Relaxed structures: Nb6IrSn

In Nb6IrSn, one Sn atom in 4 was replaced by Zn or Sb. All runs used one cell of 32 atoms, in which the atoms and the lattice relaxed.

Nb6IrSn (Pm-3), relaxed in r2SCAN (VASP):
{"group": "Pm-3", "cell": {"a": 5.219}, "sites": [["Ir", "1a", 0, 0, 0], ["Nb", "6g", 0, 0.2423, 0.5], ["Sn", "1b", 0.5, 0.5, 0.5]]}

Zn substituting for Sn in Nb6IrSn (Pm-3), 1 in 4, relaxed in r2SCAN (VASP):
{"group": "Im-3", "cell": {"a": 10.4}, "sites": [["Ir", "8c", 0.25, 0.25, 0.25], ["Nb", "24g", 0, 0.2466, 0.1271], ["Nb", "24g", 0, 0.2504, 0.37], ["Sn", "6b", 0, 0, 0.5], ["Zn", "2a", 0, 0, 0]]}

Zn substituting for Sn in Nb6IrSn (Pm-3), 1 in 4, relaxed in PBEsol (VASP):
{"group": "Im-3", "cell": {"a": 10.317}, "sites": [["Ir", "8c", 0.25, 0.25, 0.25], ["Nb", "24g", 0, 0.2465, 0.1272], ["Nb", "24g", 0, 0.2505, 0.3701], ["Sn", "6b", 0, 0, 0.5], ["Zn", "2a", 0, 0, 0]]}

Sb substituting for Sn in Nb6IrSn (Pm-3), 1 in 4, relaxed in r2SCAN (VASP):
{"group": "Im-3", "cell": {"a": 10.435}, "sites": [["Ir", "8c", 0.25, 0.25, 0.25], ["Nb", "24g", 0, 0.2488, 0.1287], ["Nb", "24g", 0, 0.2503, 0.3716], ["Sb", "2a", 0, 0, 0], ["Sn", "6b", 0, 0, 0.5]]}

Sb substituting for Sn in Nb6IrSn (Pm-3), 1 in 4, relaxed in PBEsol (VASP):
{"group": "Im-3", "cell": {"a": 10.35}, "sites": [["Ir", "8c", 0.25, 0.25, 0.25], ["Nb", "24g", 0, 0.2488, 0.1286], ["Nb", "24g", 0, 0.2503, 0.3717], ["Sb", "2a", 0, 0, 0], ["Sn", "6b", 0, 0, 0.5]]}
